Relaxed structures: Ti3P2S3

Biaxial strain was applied to Ti3P2S3 in the (0001) plane. Positive strain is tensile. Indices refer to the conventional cell of the ordered crystal (P-62m). The atoms and the rest of the lattice relaxed, so that the only stress is the imposed one.

Ti3P2S3 (P-62m), -0.5% biaxial strain in the (0001) plane, relaxed in PBE (Quantum ESPRESSO):
{"group": "P-62m", "cell": {"a": 6.759, "c": 3.401}, "sites": [["P", "2c", "1/3", "2/3", 0], ["S", "3g", 0, 0.2535, 0.5], ["Ti", "3g", 0, 0.6022, 0.5]]}

Ti3P2S3 (P-62m), -1% biaxial strain in the (0001) plane, relaxed in PBE (Quantum ESPRESSO):
{"group": "P-62m", "cell": {"a": 6.725, "c": 3.412}, "sites": [["P", "2c", "1/3", "2/3", 0], ["S", "3g", 0, 0.2524, 0.5], ["Ti", "3g", 0, 0.6018, 0.5]]}

Ti3P2S3 (P-62m), -1.5% biaxial strain in the (0001) plane, relaxed in PBE (Quantum ESPRESSO):
{"group": "P-62m", "cell": {"a": 6.691, "c": 3.423}, "sites": [["P", "2c", "1/3", "2/3", 0], ["S", "3g", 0, 0.2512, 0.5], ["Ti", "3g", 0, 0.6014, 0.5]]}

Ti3P2S3 (P-62m), -1.5% biaxial strain in the (0001) plane, relaxed in PBEsol (GPAW):
{"group": "P-62m", "cell": {"a": 6.623, "c": 3.354}, "sites": [["P", "2c", "1/3", "2/3", 0], ["S", "3g", 0, 0.2495, 0.5], ["Ti", "3g", 0, 0.6015, 0.5]]}

Ti3P2S3 (P-62m), -1.5% biaxial strain in the (0001) plane, other dimensions held, relaxed in PBE (Quantum ESPRESSO):
{"group": "P-62m", "cell": {"a": 6.691, "c": 3.392}, "sites": [["P", "2c", "1/3", "2/3", 0], ["S", "3g", 0, 0.2513, 0.5], ["Ti", "3g", 0, 0.6016, 0.5]]}
